Relaxed structures: AlAs/GaP on GaAs0.875P0.125(001)

Each layer is strained to the substrate's lattice, and an alloy is one quasirandom cell.

A superlattice of the two layers (Al6As6Ga6P6), relaxed in r2SCAN:
24
Lattice="3.9768 0 0 0 3.9768 0 0 0 32.9072" pbc="T T T"
Al 0 0 0.723
As 1.988 0 2.144
Al 1.988 1.988 3.567
As 0 1.988 4.992
Al 0 0 6.417
As 1.988 0 7.842
Al 1.988 1.988 9.267
As 0 1.988 10.692
Al 0 0 12.117
As 1.988 0 13.542
Al 1.988 1.988 14.967
As 0 1.988 16.384
Ga 0 0 17.808
P 1.988 0 19.126
Ga 1.988 1.988 20.445
P 0 1.988 21.762
Ga 0 0 23.079
P 1.988 0 24.396
Ga 1.988 1.988 25.713
P 0 1.988 27.03
Ga 0 0 28.347
P 1.988 0 29.664
Ga 1.988 1.988 30.984
P 0 1.988 32.311
